Relaxed structures: Ia-3 Sc2O3(100) on Fd-3m Y2Ti2O7(100)

1 cell of Sc2O3(100) on 2 of Y2Ti2O7(100), with [001] along [001]; the film is strained by +2.4% and +2.4% in the plane and −2.1% along its normal. The learned potential PET-MAD placed the film on the substrate, for up to three pairs of terminations. DFT then relaxed up to 6 Å on each side of the interface, with the rest of the substrate held and the rest of the film rigid, and the same atoms of each slab alone.

The interface (208 O, 64 Sc, 32 Ti and 32 Y atoms), relaxed in r2SCAN+rVV10:
336
Lattice="7.1271 7.1271 0 -7.1271 7.1271 0 0 0 56" pbc="T T F"
O -5.202 5.839 7.246
O 1.925 5.839 7.246
Y 2.168 3.989 8.5
Ti -5.338 7.102 8.501
Ti 1.789 7.102 8.501
Y 2.168 11.116 8.5
O -4.358 8.684 8.986
O 2.769 8.684 8.986
O 0.155 0.417 9.111
O 0.155 7.544 9.111
O 0.303 3.689 9.409
O 0.303 10.816 9.409
O -2.287 6.044 9.549
O 4.84 6.044 9.549
O -5.119 5.826 9.778
O 2.008 5.826 9.778
O -3.543 3.689 10.138
O 3.584 3.689 10.138
Y -0.311 5.609 10.382
Y -0.31 12.736 10.382
Y -0.031 2.03 10.779
Ti -3.401 5.542 10.82
Ti 3.726 5.542 10.82
Ti -3.67 9.043 10.77
Ti 3.458 9.043 10.77
Y -0.031 9.157 10.779
O -3.565 7.278 11.684
O 3.562 7.278 11.684
O -2.057 2.2 11.758
O 2.003 2.161 11.806
O -2.057 9.327 11.758
O 2.003 9.288 11.806
O -0.015 0.076 11.934
O -0.015 7.203 11.934
O -1.995 5.122 12.005
O -1.995 12.249 12.005
O -4.893 5.06 12.154
O 2.234 5.06 12.154
O -0.009 3.546 12.57
O -0.009 10.673 12.57
Y -5.359 7.095 13.216
Y 1.768 7.095 13.216
Ti -1.747 3.6 13.281
Ti 1.793 3.687 13.256
Y -1.74 7.15 13.274
Y 5.387 7.15 13.274
Ti -1.747 10.727 13.281
Ti 1.793 10.814 13.256
O -3.564 3.564 14.06
O 3.564 3.564 14.06
O -1.461 2.103 14.514
O 1.461 2.103 14.514
O -1.461 5.024 14.514
O 1.461 5.024 14.514
O -3.564 7.127 14.514
O 3.564 7.127 14.514
O -1.461 9.23 14.514
O 1.461 9.23 14.514
O -1.461 12.152 14.514
O 1.461 12.152 14.514
O 0 0 14.968
O 0 7.127 14.968
Ti 0 1.782 15.774
Y -3.564 5.345 15.774
Ti 0 5.345 15.774
Y 3.564 5.345 15.774
Y -3.564 8.909 15.774
Ti 0 8.909 15.774
Y 3.564 8.909 15.774
Ti 0 12.472 15.774
O 0 3.564 16.58
O 0 10.691 16.58
O -1.461 1.461 17.034
O 1.461 1.461 17.034
O -3.564 3.564 17.034
O 3.564 3.564 17.034
O -5.666 5.666 17.034
O -1.461 5.666 17.034
O 1.461 5.666 17.034
O 5.666 5.666 17.034
O -1.461 8.588 17.034
O 1.461 8.588 17.034
O -3.564 7.127 17.488
O 3.564 7.127 17.488
Y -1.782 3.564 18.294
Y 1.782 3.564 18.294
Ti -5.345 7.127 18.294
Ti -1.782 7.127 18.294
Ti 1.782 7.127 18.294
Ti 5.345 7.127 18.294
Y -1.782 10.691 18.294
Y 1.782 10.691 18.294
O 0 0 19.1
O 0 7.127 19.1
O 0 3.564 19.554
O -5.024 5.666 19.554
O -2.103 5.666 19.554
O 2.103 5.666 19.554
O 5.024 5.666 19.554
O -5.024 8.588 19.554
O -2.103 8.588 19.554
O 2.103 8.588 19.554
O 5.024 8.588 19.554
O 0 10.691 19.554
O -3.564 3.564 20.007
O 3.564 3.564 20.007
Y 0 1.782 20.814
Ti -3.564 5.345 20.814
Y 0 5.345 20.814
Ti 3.564 5.345 20.814
Ti -3.564 8.909 20.814
Y 0 8.909 20.814
Ti 3.564 8.909 20.814
Y 0 12.472 20.814
O -3.564 7.127 21.62
O 3.564 7.127 21.62
O 0 0 22.073
O -2.103 2.103 22.073
O 2.103 2.103 22.073
O -5.024 5.024 22.073
O -2.103 5.024 22.073
O 2.103 5.024 22.073
O 5.024 5.024 22.073
O 0 7.127 22.073
O -2.103 9.23 22.073
O 2.103 9.23 22.073
O 0 3.564 22.527
O 0 10.691 22.527
Ti -1.778 3.491 23.313
Ti 1.773 3.565 23.315
Y -5.3 7.096 23.268
Y 5.296 7.142 23.311
Y 1.795 7.165 23.341
Y -1.782 7.265 23.32
Ti 1.817 10.637 23.324
Ti -1.747 10.598 23.389
O -3.548 3.622 24.01
O -3.587 10.653 24.103
O -3.547 7.148 24.524
O 1.463 9.241 24.544
O 1.366 2.191 24.612
O -1.372 4.904 24.639
O 1.497 5.098 24.632
O 3.538 7.164 24.572
O -1.443 9.24 24.565
O -1.486 2.122 24.673
O 1.585 12.223 24.727
O -1.54 12.144 24.783
O 7.111 7.117 24.867
O 0.015 7.124 25.018
Y -3.396 5.242 25.743
Y 3.493 5.226 25.716
Ti 0.06 12.462 25.742
Ti -0.049 5.403 25.786
Ti 0.033 1.556 25.868
Y -3.738 8.889 25.901
Ti 0.279 8.809 25.974
Y 3.723 8.744 26.19
O 0.117 10.688 26.494
O -1.503 5.737 27.042
O 4.349 6.753 27.049
O 1.603 8.391 27.044
O -5.681 8.564 27.009
O 0.637 4.239 27.094
O -1.445 8.509 27.089
O 3.589 3.593 27.234
O -3.696 6.956 27.196
O 3.457 10.757 27.196
O -1.273 1.776 27.325
O 0.093 13.229 27.383
Y -1.431 10.561 27.989
Y -1.342 3.857 28.332
Ti -2.068 7.174 28.327
Ti 5.489 6.987 28.512
Sc -5.324 7.208 28.549
Sc 1.975 3.794 28.813
Sc 2.209 10.744 28.912
O 5.059 5.334 29.217
O 1.847 5.729 29.539
O -1.291 5.94 29.582
O -3.43 7.161 29.566
O -5.146 8.955 29.568
O -0.014 0.137 29.728
O 4.375 7.749 29.712
O -1.658 9.012 29.673
O 0.023 10.974 29.675
O -2.988 3.682 29.753
O -5.036 5.389 29.916
O 0.168 3.63 29.981
O 2.022 9.229 30.18
O 3.43 3.783 30.383
Sc 3.422 6.022 30.688
Sc -1.83 10.989 30.725
Sc -3.545 8.786 30.822
Sc -3.034 5.457 30.87
Sc 0.307 5.545 30.893
Sc 0.434 1.802 30.984
Sc 0.248 9.257 30.977
Sc 0.431 12.741 30.993
Sc 3.854 9.239 31.067
O 0.328 7.483 31.9
O -1.679 12.556 31.918
O -1.363 2.123 31.965
O -3.433 7.141 32.071
O 2.039 2.239 32.264
O -3.604 3.786 32.31
O 1.906 5.3 32.253
O -1.379 5.38 32.307
O 3.582 7.489 32.315
O -1.697 9.494 32.255
O 0.57 10.991 32.273
O -6.665 7.171 32.382
Sc -1.526 7.348 33.056
Sc 5.582 7.372 33.056
Sc -1.767 3.607 33.41
Sc 1.807 7.071 33.404
Sc -4.87 7.625 33.468
Sc -1.222 11.164 33.544
Sc 2.051 3.802 33.691
Sc 2.086 10.936 33.753
O 0.037 3.94 34.436
O -5.201 5.827 34.437
O 2.19 8.905 34.437
O -3.049 10.792 34.435
O -1.606 1.707 34.561
O 5.721 5.899 34.561
O -0.04 7.274 34.563
O -2.971 7.459 34.562
O 1.915 1.96 34.94
O -3.225 3.942 34.941
O 2.2 5.647 34.94
O 0.214 10.791 34.94
Sc 0.025 2.271 35.827
Sc 4.09 5.336 35.826
Sc 0.274 5.586 35.826
Sc -3.538 5.835 35.826
Sc 0.527 8.901 35.826
Sc -3.29 9.148 35.827
Sc 3.839 9.149 35.827
Sc 0.276 12.713 35.825
O 0.336 0.379 36.713
O -1.648 5.523 36.712
O 3.777 7.226 36.714
O -1.364 9.209 36.711
O 3.525 3.71 37.09
O 0.592 3.896 37.09
O -5.17 5.271 37.091
O 2.158 9.463 37.09
O -1.639 2.264 37.215
O 0.515 7.231 37.217
O -3.527 7.503 37.216
O -1.371 12.467 37.215
Sc -1.507 7.367 37.884
Sc 5.621 7.366 37.883
Sc -1.251 4.06 38.234
Sc -5.326 7.111 38.234
Sc 2.313 7.623 38.234
Sc -1.761 10.673 38.234
Sc 2.058 3.804 38.585
Sc 2.056 10.932 38.584
O -3.049 3.665 39.251
O 1.926 5.827 39.253
O -4.937 8.905 39.253
O 0.036 11.067 39.252
O -0.04 0.146 39.379
O -1.406 5.899 39.377
O 4.156 7.459 39.378
O -1.606 8.835 39.377
O 0.214 3.664 39.756
O 3.902 3.942 39.757
O -4.927 5.646 39.756
O 1.915 9.087 39.756
Sc 0.527 1.774 40.642
Sc -3.038 5.336 40.642
Sc 0.276 5.586 40.641
Sc 3.589 5.835 40.642
Sc -3.288 9.149 40.642
Sc 3.837 9.148 40.643
Sc 0.025 9.398 40.643
Sc 0.274 12.713 40.642
O -1.364 2.082 41.527
O 5.479 5.523 41.528
O -3.35 7.226 41.53
O 0.336 7.506 41.529
O 2.158 2.336 41.906
O -3.602 3.71 41.906
O 1.957 5.271 41.907
O 0.592 11.023 41.906
O -1.371 5.34 42.031
O -6.612 7.231 42.033
O 3.6 7.503 42.032
O -1.639 9.391 42.031
Sc -1.503 7.341 42.701
Sc 5.626 7.378 42.676
Sc 1.795 7.106 43.035
Sc -4.828 7.572 43.032
Sc -1.215 11.181 43.039
Sc -1.764 3.555 43.052
Sc 2.045 3.761 43.409
Sc 2.05 11.021 43.38
O 2.159 8.959 43.968
O 0.057 3.92 44.067
O -5.236 5.85 44.061
O 5.737 5.889 44.102
O -2.974 7.432 44.15
O -1.637 1.726 44.168
O -0.001 7.206 44.25
O -3.054 10.755 44.219
O -3.225 3.987 44.548
O 0.193 10.791 44.523
O 2.195 5.582 44.59
O -5.215 9.032 44.562
Sc 4.238 5.409 45.278
Sc 0.025 2.108 45.432
Sc 0.367 5.503 45.448
Sc -3.252 8.946 45.359
Sc 0.551 9.008 45.363
Sc 3.749 9.231 45.358
Sc -3.762 5.788 45.629
Sc 0.29 12.682 45.687
O 3.779 7.242 46.093
O -1.321 8.994 46.169
O 0.028 0.369 46.344
O -1.728 5.479 46.536
O 1.918 12.259 46.632
O 0.475 3.768 46.73
O 2.095 9.249 46.65
O -1.847 2.31 46.845
O -3.423 7.57 46.829
O -1.564 12.46 46.757
O 0.525 6.869 47.134
Sc -1.516 7.411 47.222
Sc 5.377 7.232 47.402
Sc -1.193 3.91 47.574
Sc 2.425 7.578 47.584
O 3.949 7.458 48.748

The strained slab of Ia-3 Sc2O3(100) alone (96 O and 64 Sc atoms), relaxed in r2SCAN+rVV10:
160
Lattice="7.1271 7.1271 0 -7.1271 7.1271 0 0 0 34.56" pbc="T T F"
O 3.751 3.781 6.762
Sc -5.362 7.318 7.941
Sc -1.844 10.767 7.916
Sc 2.327 4.003 8.111
Sc 2.086 10.945 8.287
O 0.044 11.477 8.404
O -3.138 3.67 8.687
O -4.704 8.919 8.668
O 0.102 0.336 8.784
O 2.142 5.914 8.752
O -1.353 6.102 8.88
O -1.53 9.107 8.874
O -4.837 5.756 8.992
O 0.555 3.741 9.174
O 3.922 3.993 9.41
O 1.895 9.373 9.354
Sc 0.281 5.685 9.825
Sc -2.807 5.453 9.891
Sc 0.553 1.997 10.074
Sc 0.018 9.366 10.148
Sc 3.821 9.414 10.148
Sc 0.222 12.854 10.075
Sc 3.463 5.821 10.232
Sc -3.179 9.14 10.153
O -1.338 2.198 10.948
O 5.508 5.647 10.924
O -3.333 7.254 10.967
O 0.376 7.574 10.986
O 2.206 2.387 11.346
O 3.627 7.606 11.298
O 0.585 11.16 11.274
O -3.579 3.799 11.365
O 1.962 5.343 11.409
O -1.314 5.383 11.446
O -6.606 7.311 11.452
O -1.589 9.411 11.55
Sc -1.474 7.351 12.13
Sc 5.652 7.474 12.101
Sc -1.726 3.658 12.476
Sc 1.79 7.186 12.469
Sc -4.787 7.682 12.46
Sc -1.223 11.261 12.479
Sc 2.071 3.86 12.837
Sc 2.077 11.023 12.814
O 0.058 4.007 13.483
O -5.18 5.894 13.483
O 2.212 8.973 13.483
O -3.028 10.859 13.481
O -1.585 1.775 13.607
O 5.743 5.966 13.608
O -0.019 7.341 13.609
O -2.95 7.526 13.609
O 1.937 2.027 13.986
O -3.204 4.01 13.987
O 2.221 5.714 13.987
O 0.235 10.858 13.986
Sc 0.046 2.339 14.873
Sc 4.111 5.403 14.873
Sc 0.296 5.654 14.873
Sc -3.517 5.902 14.873
Sc 0.548 8.968 14.872
Sc -3.269 9.216 14.873
Sc 3.861 9.216 14.873
Sc 0.298 12.78 14.872
O 0.358 0.447 15.759
O -1.627 5.59 15.759
O 3.798 7.294 15.76
O -1.343 9.277 15.757
O 3.546 3.777 16.137
O 0.613 3.964 16.136
O -5.148 5.338 16.138
O 2.179 9.531 16.136
O -1.618 2.331 16.262
O 0.536 7.298 16.264
O -3.506 7.57 16.263
O -1.35 12.535 16.262
Sc -1.485 7.435 16.93
Sc 5.642 7.434 16.93
Sc -1.229 4.127 17.28
Sc -5.304 7.178 17.281
Sc 2.334 7.691 17.281
Sc -1.74 10.74 17.28
Sc 2.079 3.871 17.631
Sc 2.078 10.999 17.631
O -3.028 3.732 18.297
O 1.947 5.894 18.299
O -4.916 8.973 18.299
O 0.058 11.134 18.299
O -0.019 0.214 18.425
O -1.384 5.966 18.424
O 4.178 7.526 18.425
O -1.585 8.902 18.423
O 0.235 3.731 18.802
O 3.923 4.01 18.803
O -4.906 5.714 18.803
O 1.937 9.154 18.802
Sc 0.548 1.841 19.688
Sc -3.016 5.403 19.688
Sc 0.298 5.653 19.688
Sc 3.61 5.902 19.689
Sc -3.266 9.216 19.689
Sc 3.858 9.216 19.689
Sc 0.046 9.466 19.689
Sc 0.296 12.781 19.689
O -1.343 2.15 20.573
O 5.5 5.59 20.575
O -3.329 7.294 20.576
O 0.358 7.574 20.575
O 2.179 2.404 20.952
O -3.581 3.777 20.953
O 1.979 5.338 20.953
O 0.613 11.091 20.952
O -1.35 5.408 21.078
O -6.591 7.298 21.08
O 3.622 7.57 21.079
O -1.617 9.458 21.078
Sc -1.481 7.408 21.747
Sc 5.648 7.446 21.723
Sc -1.743 3.623 22.099
Sc 1.816 7.174 22.082
Sc -4.806 7.64 22.079
Sc -1.194 11.248 22.085
Sc 2.071 11.088 22.426
Sc 2.067 3.829 22.456
O 2.18 9.027 23.014
O 0.078 3.987 23.113
O -5.214 5.917 23.108
O 5.759 5.956 23.149
O -1.615 1.793 23.215
O -2.953 7.5 23.196
O 0.021 7.273 23.296
O -3.033 10.823 23.265
O 1.934 1.972 23.608
O -3.204 4.054 23.594
O 2.217 5.65 23.636
O 0.214 10.858 23.57
Sc 4.26 5.476 24.324
Sc -3.231 9.014 24.405
Sc 0.573 9.075 24.41
Sc 3.771 9.299 24.405
Sc 0.046 2.175 24.479
Sc 0.388 5.57 24.494
Sc -3.741 5.856 24.676
Sc 0.311 12.75 24.733
O 3.8 7.31 25.139
O -1.3 9.062 25.215
O 0.05 0.436 25.39
O -1.706 5.546 25.583
O -5.188 5.199 25.678
O 2.116 9.317 25.697
O 0.496 3.835 25.777
O -1.542 12.528 25.804
O -1.826 2.377 25.891
O -3.402 7.637 25.875
O 0.546 6.936 26.18
Sc -1.494 7.479 26.268
Sc 5.398 7.3 26.448
Sc -1.171 3.978 26.62
Sc 2.447 7.646 26.631
O 3.971 7.526 27.795

The interface (208 O, 64 Sc, 32 Ti and 32 Y atoms), relaxed in r2SCAN+rVV10:
336
Lattice="7.1271 7.1271 0 -7.1271 7.1271 0 0 0 57.6" pbc="T T F"
O -5.202 5.839 6.748
O 1.925 5.839 6.748
Y 2.168 3.989 8.001
Ti -5.338 7.102 8.002
Ti 1.789 7.102 8.002
Y 2.168 11.116 8.001
O -4.358 8.684 8.487
O 2.769 8.684 8.487
O 0.155 0.417 8.613
O 0.155 7.544 8.613
O 0.303 3.689 8.91
O 0.303 10.816 8.91
O -2.287 6.044 9.05
O 4.84 6.044 9.05
O -5.119 5.826 9.279
O 2.008 5.826 9.279
O -3.543 3.689 9.639
O 3.584 3.689 9.639
Y -0.311 5.609 9.884
Y -0.31 12.736 9.884
Y -0.031 2.03 10.28
Ti -3.401 5.542 10.322
Ti 3.726 5.542 10.322
Ti -3.67 9.043 10.271
Ti 3.458 9.043 10.271
Y -0.031 9.157 10.28
O -3.565 7.278 11.185
O 3.562 7.278 11.185
O -2.057 2.2 11.259
O 2.003 2.161 11.307
O -2.057 9.327 11.259
O 2.003 9.288 11.307
O -0.015 0.076 11.435
O -0.015 7.203 11.435
O -1.995 5.122 11.507
O -1.995 12.249 11.507
O -4.893 5.06 11.656
O 2.234 5.06 11.656
O -0.009 3.546 12.071
O -0.009 10.673 12.071
Y -5.359 7.095 12.717
Y 1.768 7.095 12.717
Ti -1.747 3.6 12.782
Ti 1.793 3.687 12.757
Y -1.74 7.15 12.775
Y 5.387 7.15 12.775
Ti -1.747 10.727 12.782
Ti 1.793 10.814 12.757
O -3.564 3.564 13.561
O 3.564 3.564 13.561
O -1.461 2.103 14.015
O 1.461 2.103 14.015
O -1.461 5.024 14.015
O 1.461 5.024 14.015
O -3.564 7.127 14.015
O 3.564 7.127 14.015
O -1.461 9.23 14.015
O 1.461 9.23 14.015
O -1.461 12.152 14.015
O 1.461 12.152 14.015
O 0 0 14.469
O 0 7.127 14.469
Ti 0 1.782 15.275
Y -3.564 5.345 15.275
Ti 0 5.345 15.275
Y 3.564 5.345 15.275
Y -3.564 8.909 15.275
Ti 0 8.909 15.275
Y 3.564 8.909 15.275
Ti 0 12.472 15.275
O 0 3.564 16.081
O 0 10.691 16.081
O -1.461 1.461 16.535
O 1.461 1.461 16.535
O -3.564 3.564 16.535
O 3.564 3.564 16.535
O -5.666 5.666 16.535
O -1.461 5.666 16.535
O 1.461 5.666 16.535
O 5.666 5.666 16.535
O -1.461 8.588 16.535
O 1.461 8.588 16.535
O -3.564 7.127 16.989
O 3.564 7.127 16.989
Y -1.782 3.564 17.795
Y 1.782 3.564 17.795
Ti -5.345 7.127 17.795
Ti -1.782 7.127 17.795
Ti 1.782 7.127 17.795
Ti 5.345 7.127 17.795
Y -1.782 10.691 17.795
Y 1.782 10.691 17.795
O 0 0 18.601
O 0 7.127 18.601
O 0 3.564 19.055
O -5.024 5.666 19.055
O -2.103 5.666 19.055
O 2.103 5.666 19.055
O 5.024 5.666 19.055
O -5.024 8.588 19.055
O -2.103 8.588 19.055
O 2.103 8.588 19.055
O 5.024 8.588 19.055
O 0 10.691 19.055
O -3.564 3.564 19.509
O 3.564 3.564 19.509
Y 0 1.782 20.315
Ti -3.564 5.345 20.315
Y 0 5.345 20.315
Ti 3.564 5.345 20.315
Ti -3.564 8.909 20.315
Y 0 8.909 20.315
Ti 3.564 8.909 20.315
Y 0 12.472 20.315
O -3.564 7.127 21.121
O 3.564 7.127 21.121
O 0 0 21.575
O -2.103 2.103 21.575
O 2.103 2.103 21.575
O -5.024 5.024 21.575
O -2.103 5.024 21.575
O 2.103 5.024 21.575
O 5.024 5.024 21.575
O 0 7.127 21.575
O -2.103 9.23 21.575
O 2.103 9.23 21.575
O 0 3.564 22.029
O 0 10.691 22.029
Ti -1.771 3.434 22.844
Ti 1.803 3.525 22.789
Y -5.305 7.15 22.817
Y 1.814 7.152 22.819
Y 5.336 7.188 22.84
Ti 1.798 10.668 22.802
Y -1.8 7.187 22.863
Ti -1.784 10.572 22.86
O 3.552 3.655 23.495
O 3.547 10.67 23.551
O -1.394 2.088 24.002
O 1.602 2.064 24.066
O -3.561 7.095 24.118
O 3.562 7.129 24.104
O -1.527 9.232 24.133
O 1.487 9.188 24.072
O -1.546 5.016 24.188
O 1.513 5.077 24.216
O 1.524 12.146 24.228
O -1.55 12.174 24.197
O 0.036 14.198 24.376
O -0.076 7.092 24.535
Y -3.601 5.153 25.218
Y 3.531 5.199 25.235
Ti -0.076 5.275 25.198
Ti -0.09 12.463 25.216
Ti 0.243 1.624 25.36
Ti 0.21 8.839 25.437
Y -3.664 8.757 25.633
Y 3.428 8.771 25.59
O 0.109 3.508 25.87
O 0.071 10.713 25.938
O -5.639 8.299 26.514
O 1.472 8.371 26.533
O 5.749 8.48 26.468
O -3.19 3.55 26.59
O -3.253 10.705 26.583
O -3.286 6.733 26.857
O 3.73 6.815 26.914
O -1.336 8.608 26.944
O -0.804 12.932 26.915
O -0.717 5.587 27.006
Y -1.341 3.286 27.504
Y -1.405 10.807 27.61
Ti -1.723 6.97 27.662
Ti 5.228 7.147 27.799
O 5.23 8.82 28.891
O 5.192 6.275 29.479
O -1.72 6.762 29.49
O -1.623 10.348 29.675
Sc 4.951 8.184 30.755
Sc -1.485 8.693 30.796
Sc -1.866 11.979 30.983
Sc -1.918 5.329 31.133
O -1.604 2.858 31.623
O 3.324 4.971 31.81
O 3.278 8.416 31.761
O 0.15 8.566 31.829
O 0.066 11.988 31.832
O -2.201 7.185 31.964
O 5.342 6.745 32.214
O -3.482 4.877 32.255
O -0.331 5.191 32.272
O -1.964 10.169 32.284
Sc 3.378 6.712 32.942
Sc 3.687 10.026 32.967
Sc -0.011 10.295 32.991
Sc -0.3 3.323 33.115
Sc -0.311 7.062 33.145
Sc 3.437 3.558 33.204
Sc -0.083 13.434 33.19
Sc -3.552 6.612 33.329
O -0.178 1.294 33.934
O 1.539 6.673 33.994
O -3.645 8.636 34.012
O 1.869 10.388 33.973
O 1.547 3.452 34.247
O -5.395 6.492 34.332
O -1.828 3.505 34.362
O 3.8 5.116 34.426
O 3.702 8.396 34.443
O -0.449 11.902 34.432
O -1.948 6.427 34.468
O -0.3 8.665 34.532
Sc 1.719 8.534 35.138
Sc -5.486 8.552 35.059
Sc 1.928 5.247 35.472
Sc -2.124 8.299 35.523
Sc 5.474 8.768 35.461
Sc 1.423 11.795 35.486
Sc -1.881 4.951 35.901
Sc -1.891 12.094 35.908
O 0.138 4.834 36.513
O -3.912 5.098 36.512
O 5.103 6.988 36.512
O -1.749 10.073 36.51
O 0.208 1.503 36.636
O 1.769 7.064 36.638
O -3.983 8.43 36.637
O 1.584 9.995 36.638
O -2.027 3.122 37.016
O 3.396 4.824 37.016
O -1.748 6.81 37.015
O -0.044 12.236 37.015
Sc -0.106 3.185 37.902
Sc 0.142 6.498 37.901
Sc -3.67 6.748 37.901
Sc 3.456 6.75 37.902
Sc 6.771 6.999 37.902
Sc -3.42 10.062 37.902
Sc -0.105 10.314 37.902
Sc 3.208 10.562 37.902
O 1.816 3.247 38.789
O -5.591 6.688 38.788
O -0.167 8.388 38.786
O 3.52 8.672 38.788
O -0.421 4.866 39.166
O -3.355 5.067 39.167
O 5.147 6.432 39.165
O -1.794 10.627 39.166
O -0.348 1.536 39.291
O 1.812 6.509 39.293
O -3.425 8.395 39.291
O 1.54 10.551 39.292
Sc -5.451 8.531 39.959
Sc 1.676 8.531 39.959
Sc 1.419 4.712 40.31
Sc -5.195 5.223 40.31
Sc 4.983 8.275 40.309
Sc -1.63 8.785 40.309
Sc -1.889 4.968 40.66
Sc -1.888 12.094 40.66
O -1.749 2.946 41.326
O 3.216 5.098 41.328
O -2.024 6.988 41.328
O 0.138 11.961 41.328
O 1.584 2.868 41.454
O -5.358 7.064 41.454
O 3.144 8.43 41.453
O 0.208 8.63 41.452
O -3.731 4.824 41.832
O -0.044 5.109 41.831
O 5.379 6.81 41.831
O -2.027 10.249 41.832
Sc -0.105 3.187 42.718
Sc 3.208 3.435 42.718
Sc 3.457 6.748 42.717
Sc -3.671 6.75 42.718
Sc -0.356 6.999 42.718
Sc 3.707 10.062 42.717
Sc -0.106 10.312 42.718
Sc 0.142 13.625 42.717
O -0.166 1.261 43.602
O 1.536 6.688 43.604
O -3.607 8.672 43.604
O 1.816 10.374 43.605
O -1.794 3.5 43.982
O 3.772 5.067 43.983
O -1.981 6.432 43.981
O -0.421 11.993 43.981
O 1.54 3.424 44.108
O -5.316 6.509 44.109
O 3.702 8.395 44.107
O -0.348 8.663 44.107
Sc -5.452 8.529 44.713
Sc 1.676 8.53 44.75
Sc -1.641 1.687 45.121
Sc 1.915 5.195 45.124
Sc -2.134 8.245 45.121
Sc 1.437 11.866 45.124
Sc -1.888 4.965 45.443
Sc -1.888 12.094 45.556
O 0.097 4.852 46.084
O -3.871 5.077 46.081
O 0.208 1.577 46.164
O -3.983 8.354 46.164
O 1.763 7.031 46.252
O 5.12 7.008 46.334
O 1.588 10.026 46.252
O -1.768 10.051 46.335
O -2.059 3.112 46.614
O -1.716 6.818 46.614
O 3.435 4.861 46.671
O -0.084 12.199 46.671
Sc 3.334 6.823 47.435
Sc 6.979 7.183 47.417
Sc -3.627 9.873 47.417
Sc 0.018 10.236 47.434
Sc 0.063 6.404 47.52
Sc 3.289 10.652 47.52
Sc -0.213 3.138 47.626
Sc -3.559 6.791 47.629
O 1.751 3.26 48.186
O -5.524 6.668 48.182
O 0.094 8.345 48.239
O 3.26 8.713 48.237
O -0.269 1.46 48.793
O -0.295 4.878 48.783
O -3.48 5.051 48.786
O -3.504 8.469 48.792
O 2.066 6.477 49.1
O 1.286 10.584 49.097
Sc 1.677 8.528 49.318
Sc 1.437 4.537 49.7
Sc -5.216 5.391 49.697
Sc -5.455 8.529 49.8
O 1.666 3.077 50.857
O -5.446 6.849 50.853
